Relaxed structures: CaBiS2Br

In CaBiS2Br, one S atom in 12 (4-fold site) was replaced by O, Cl or As. All runs used one cell of 30 atoms, in which the atoms and the lattice relaxed.

CaBiS2Br (C2/m), relaxed in CAM-B3LYP:
{"group": "C2/m", "cell": {"a": 13.66, "b": 4.086, "c": 10.289, "beta": 90.76}, "sites": [["Bi", "4i", 0.2116, 0.5, 0.8172], ["Br", "4i", 0.131, 0.5, 0.4143], ["Ca", "2a", 0, 0, 0], ["Ca", "2c", 0, 0, 0.5], ["S", "4i", 0.0929, 0, 0.756], ["S", "4i", 0.143, 0.5, 0.0464]]}

O substituting for S (4-fold site) in CaBiS2Br (C2/m), 1 in 12, relaxed in r2SCAN:
30
Lattice="6.7011 6.0412 -0.0117 -6.7011 6.0412 0.0117 -0.1715 0 9.9646" pbc="T T T"
S 1.84 1.953 0.484
S 1.895 6.041 0.478
S 1.84 10.13 0.484
Bi 3.819 4.107 1.829
Bi 3.819 7.976 1.829
Bi -3.055 6.041 1.874
S 5.557 6.041 2.325
S -1.312 4.026 2.438
S -1.312 8.056 2.438
Br 1.78 6.041 4.159
Br 1.836 1.991 4.27
Br 1.836 10.092 4.27
Ca -0.096 4.01 4.948
Ca -0.096 8.072 4.948
Ca -6.45 6.041 5.555
Br -1.927 6.041 5.83
Br -1.833 1.929 5.86
Br -1.833 10.154 5.86
S 1.038 3.984 7.492
S 1.038 8.098 7.492
O -5.404 6.041 7.692
Bi 2.691 6.041 8.035
Bi -4.042 4.17 8.086
Bi -4.042 7.912 8.086
S -2.179 2.06 9.358
S -2.179 10.022 9.358
S -2.169 6.041 9.456
Ca 6.531 6.041 9.583
Ca -0.21 4.021 9.952
Ca -0.21 8.061 9.952

O substituting for S (4-fold site) in CaBiS2Br (C2/m), 1 in 12, relaxed in PBEsol:
30
Lattice="6.6009 5.9702 0.0192 -6.6009 5.9702 -0.0192 -0.1233 0 9.8107" pbc="T T T"
S 1.821 1.945 0.513
S 1.876 5.97 0.492
S 1.821 9.996 0.513
Bi 3.721 4.058 1.839
Bi 3.721 7.882 1.839
Bi -3.059 5.97 1.867
S 5.488 5.97 2.327
S -1.292 3.985 2.411
S -1.292 7.956 2.411
Br 1.808 5.97 4.086
Br 1.855 1.966 4.189
Br 1.855 9.974 4.189
Ca -0.074 3.961 4.865
Ca -0.074 7.98 4.865
Ca -6.324 5.97 5.457
Br -1.817 1.905 5.767
Br -1.902 5.97 5.752
Br -1.817 10.035 5.767
S 1.059 3.937 7.363
S 1.059 8.003 7.363
O -5.286 5.97 7.537
Bi -3.89 4.108 7.926
Bi 2.737 5.97 7.89
Bi -3.89 7.833 7.926
S -2.106 2.038 9.181
S -2.106 9.903 9.181
S -2.095 5.97 9.295
Ca -6.709 5.97 9.429
Ca -0.162 3.977 9.8
Ca -0.162 7.963 9.8

O substituting for S (4-fold site) in CaBiS2Br (C2/m), 1 in 12, relaxed in HSE06:
30
Lattice="6.7304 6.0293 -0.0089 -6.7304 6.0293 0.0089 -0.168 0 10.0293" pbc="T T T"
S 1.845 1.951 0.477
S 1.906 6.029 0.454
S 1.845 10.108 0.477
Bi 3.83 4.096 1.801
Bi 3.83 7.963 1.801
Bi -3.044 6.029 1.875
S 5.54 6.029 2.295
S -1.333 4.015 2.438
S -1.333 8.044 2.438
Br 1.762 6.029 4.159
Br 1.837 1.984 4.299
Br 1.837 10.074 4.299
Ca -0.097 3.998 4.976
Ca -0.097 8.061 4.976
Ca -6.433 6.029 5.641
Br -1.799 1.913 5.93
Br -1.913 6.029 5.887
Br -1.799 10.145 5.93
S 1.059 3.977 7.547
S 1.059 8.081 7.547
O -5.401 6.029 7.771
Bi 2.689 6.029 8.091
Bi -4.063 4.159 8.167
Bi -4.063 7.899 8.167
S -2.195 2.064 9.419
S -2.195 9.994 9.419
S -2.186 6.029 9.533
Ca 6.559 6.029 9.65
Ca -0.21 4.015 10.009
Ca -0.21 8.044 10.009

O substituting for S (4-fold site) in CaBiS2Br (C2/m), 1 in 12, relaxed in CAM-B3LYP:
30
Lattice="6.814 6.0694 -0.0155 -6.814 6.0694 0.0155 -0.1798 0 10.1513" pbc="T T T"
S 1.836 1.963 0.446
S 1.905 6.069 0.431
S 1.836 10.176 0.446
Bi 3.929 4.12 1.802
Bi 3.929 8.019 1.802
Bi -2.991 6.069 1.894
S 5.601 6.069 2.311
S -1.329 4.038 2.462
S -1.329 8.101 2.462
Br 1.74 6.069 4.214
Br 1.824 1.993 4.377
Br 1.824 10.146 4.377
Ca -0.096 4.024 5.041
Ca -0.096 8.115 5.041
Ca -6.521 6.069 5.727
Br -1.906 6.069 5.925
Br -1.785 1.93 6
Br -1.785 10.209 6
S 1.057 4.008 7.64
S 1.057 8.13 7.64
O -5.491 6.069 7.879
Bi 2.656 6.069 8.202
Bi -4.186 4.189 8.286
Bi -4.186 7.949 8.286
S -2.211 2.079 9.562
S -2.211 10.06 9.562
S -2.208 6.069 9.67
Ca 6.62 6.069 9.775
Ca -0.225 4.044 10.119
Ca -0.225 8.095 10.119

Cl substituting for S (4-fold site) in CaBiS2Br (C2/m), 1 in 12, relaxed in r2SCAN:
30
Lattice="6.6462 6.2596 0.0283 -6.6462 6.2596 -0.0283 -0.1117 0 10.1041" pbc="T T T"
Ca 0.043 4.225 0.051
Ca 0.043 8.294 0.051
S 1.87 2.063 0.474
S 1.957 6.26 0.524
S 1.87 10.457 0.474
Bi -2.905 6.26 1.873
Bi 3.775 4.128 1.966
Bi 3.775 8.391 1.966
S 5.363 6.26 2.405
S -1.28 4.228 2.499
S -1.28 8.291 2.499
Br 1.717 2.071 4.223
Br 1.782 6.26 4.241
Br 1.717 10.448 4.223
Ca 6.518 6.26 4.995
Ca -0.046 4.188 5.053
Ca -0.046 8.331 5.053
Br -1.898 2.111 5.836
Br -1.898 10.408 5.836
Br -1.83 6.26 5.943
Cl -5.66 6.26 7.496
S 1.177 4.177 7.645
S 1.177 8.342 7.645
Bi 2.725 6.26 8.204
Bi -3.712 3.982 8.286
Bi -3.712 8.537 8.286
S -2.038 2.185 9.596
S -2.013 6.26 9.583
S -2.038 10.334 9.596
Ca 6.521 6.26 10.044

Cl substituting for S (4-fold site) in CaBiS2Br (C2/m), 1 in 12, relaxed in PBEsol:
30
Lattice="6.5426 6.1766 0.0499 -6.5426 6.1766 -0.0499 -0.0765 0 9.9423" pbc="T T T"
Ca 0.035 4.159 0.043
Ca 0.035 8.194 0.043
S 1.866 2.039 0.498
S 1.866 10.314 0.498
S 1.925 6.177 0.553
Bi -2.912 6.177 1.851
Bi 3.649 4.079 1.955
Bi 3.649 8.275 1.955
S 5.275 6.177 2.411
S -1.262 4.161 2.466
S -1.262 8.192 2.466
Br 1.733 2.041 4.139
Br 1.733 10.312 4.139
Br 1.798 6.177 4.155
Ca 6.43 6.177 4.938
Ca -0.028 4.133 4.973
Ca -0.028 8.22 4.973
Br -1.873 2.084 5.766
Br -1.873 10.269 5.766
Br -1.818 6.177 5.86
Cl -5.511 6.177 7.352
S 1.192 4.114 7.51
S 1.192 8.24 7.51
Bi -3.579 3.96 8.103
Bi 2.769 6.177 8.072
Bi -3.579 8.393 8.103
S -1.974 2.124 9.419
S -1.96 6.177 9.397
S -1.974 10.229 9.419
Ca 6.463 6.177 9.929

Cl substituting for S (4-fold site) in CaBiS2Br (C2/m), 1 in 12, relaxed in HSE06:
30
Lattice="6.6817 6.2611 0.0168 -6.6817 6.2611 -0.0168 -0.1301 0 10.1484" pbc="T T T"
Ca 0.04 4.232 0.054
Ca 0.04 8.29 0.054
S 1.878 2.07 0.46
S 1.971 6.261 0.512
S 1.878 10.452 0.46
Bi -2.902 6.261 1.87
Bi 3.808 4.129 1.95
Bi 3.808 8.393 1.95
S 5.373 6.261 2.382
S -1.308 4.226 2.497
S -1.308 8.296 2.497
Br 1.691 2.073 4.219
Br 1.763 6.261 4.24
Br 1.691 10.45 4.219
Ca 6.543 6.261 5.002
Ca -0.054 4.189 5.071
Ca -0.054 8.333 5.071
Br -1.892 2.112 5.885
Br -1.892 10.41 5.885
Br -1.812 6.261 5.989
Cl -5.675 6.261 7.548
S 1.185 4.192 7.692
S 1.185 8.33 7.692
Bi 2.719 6.261 8.261
Bi -3.77 3.966 8.352
Bi -3.77 8.556 8.352
S -2.047 6.261 9.645
S -2.079 2.194 9.653
S -2.079 10.328 9.653
Ca 6.546 6.261 10.07

As substituting for S (4-fold site) in CaBiS2Br (C2/m), 1 in 12, spin-polarized, relaxed in r2SCAN:
30
Lattice="6.7285 6.1058 0.093 -6.7285 6.1058 -0.093 -0.0164 0 10.2754" pbc="T T T"
Ca 0.012 4.072 0.001
Ca 0.012 8.139 0.001
Ca -6.705 6.106 0.091
S 1.957 2.043 0.544
S 1.957 10.169 0.544
S 1.949 6.106 0.55
Bi 3.772 4.037 1.909
Bi -2.87 6.106 1.864
Bi 3.772 8.175 1.909
S -1.249 4.067 2.518
S -1.249 8.144 2.518
S 5.367 6.106 2.618
Br 1.759 1.999 4.265
Br 1.786 6.106 4.26
Br 1.759 10.213 4.265
Ca 6.544 6.106 5.081
Ca -0.004 4.069 5.162
Ca -0.004 8.143 5.162
Br -1.872 2.063 6.002
Br -1.845 6.106 6.011
Br -1.872 10.149 6.002
As -5.48 6.106 7.511
S 1.281 4.089 7.778
S 1.281 8.123 7.778
Bi -3.792 4.055 8.324
Bi -3.792 8.156 8.324
Bi 2.951 6.106 8.44
S -1.908 6.106 9.749
S -1.869 1.988 9.768
S -1.869 10.224 9.768

As substituting for S (4-fold site) in CaBiS2Br (C2/m), 1 in 12, spin-polarized, relaxed in PBEsol:
30
Lattice="6.6229 6.0326 0.1177 -6.6229 6.0326 -0.1177 0.0239 0 10.111" pbc="T T T"
Ca -6.602 6.033 0.041
S 1.927 2.016 0.572
S 1.922 6.033 0.571
S 1.927 10.05 0.572
Bi -2.87 6.033 1.847
Bi 3.667 3.989 1.915
Bi 3.667 8.076 1.915
S -1.223 4.015 2.493
S -1.223 8.05 2.493
S 5.289 6.033 2.601
Br 1.791 1.978 4.184
Br 1.803 6.033 4.168
Br 1.791 10.087 4.184
Ca 6.476 6.033 5.014
Ca 0.022 4.019 5.082
Ca 0.022 8.047 5.082
Br -1.83 2.031 5.931
Br -1.814 6.033 5.934
Br -1.83 10.034 5.931
As -5.379 6.033 7.355
S 1.297 4.039 7.642
S 1.297 8.026 7.642
Bi -3.664 4.016 8.159
Bi -3.664 8.049 8.159
Bi 2.998 6.033 8.3
S -1.816 1.967 9.576
S -1.853 6.033 9.562
S -1.816 10.098 9.576
Ca 0.03 4.024 10.109
Ca 0.03 8.041 10.109

As substituting for S (4-fold site) in CaBiS2Br (C2/m), 1 in 12, spin-polarized, relaxed in HSE06:
30
Lattice="6.7647 6.0987 0.0836 -6.7647 6.0987 -0.0836 -0.0316 0 10.3336" pbc="T T T"
Ca 0.014 4.067 0.001
Ca 0.014 8.13 0.001
Ca -6.747 6.099 0.121
S 1.974 2.035 0.521
S 1.965 6.099 0.535
S 1.974 10.162 0.521
Bi 3.801 4.028 1.894
Bi -2.878 6.099 1.85
Bi 3.801 8.169 1.894
S -1.281 4.064 2.515
S -1.281 8.133 2.515
S 5.366 6.099 2.618
Br 1.728 1.994 4.268
Br 1.76 6.099 4.266
Br 1.728 10.203 4.268
Ca 6.557 6.099 5.093
Ca -0.012 4.064 5.193
Ca -0.012 8.133 5.193
Br -1.863 2.063 6.068
Br -1.838 6.099 6.068
Br -1.863 10.134 6.068
As -5.491 6.099 7.559
S 1.297 4.083 7.838
S 1.297 8.114 7.838
Bi -3.826 4.045 8.392
Bi -3.826 8.152 8.392
Bi 2.941 6.099 8.506
S -1.897 1.984 9.845
S -1.934 6.099 9.818
S -1.897 10.213 9.845

As substituting for S (4-fold site) in CaBiS2Br (C2/m), 1 in 12, spin-polarized, relaxed in CAM-B3LYP:
30
Lattice="6.866 6.1377 0.0757 -6.866 6.1377 -0.0757 -0.0459 0 10.4682" pbc="T T T"
Ca 0.023 4.091 0.007
Ca 0.023 8.185 0.007
Ca -6.851 6.138 0.161
S 1.982 2.044 0.487
S 1.971 6.138 0.501
S 1.982 10.231 0.487
Bi 3.928 4.049 1.906
Bi -2.86 6.138 1.864
Bi 3.928 8.226 1.906
S -1.292 4.093 2.545
S -1.292 8.182 2.545
S 5.449 6.138 2.657
Br 1.695 2.009 4.329
Br 1.739 6.138 4.341
Br 1.695 10.267 4.329
Ca 6.645 6.138 5.157
Ca -0.027 4.092 5.256
Ca -0.027 8.183 5.256
Br -1.864 2.078 6.129
Br -1.833 6.138 6.134
Br -1.864 10.198 6.129
As -5.574 6.138 7.665
S 1.284 4.108 7.94
S 1.284 8.168 7.94
Bi -3.951 4.069 8.511
Bi -3.951 8.207 8.511
Bi 2.88 6.138 8.606
S -1.9 1.998 10.018
S -1.942 6.138 9.982
S -1.9 10.277 10.018
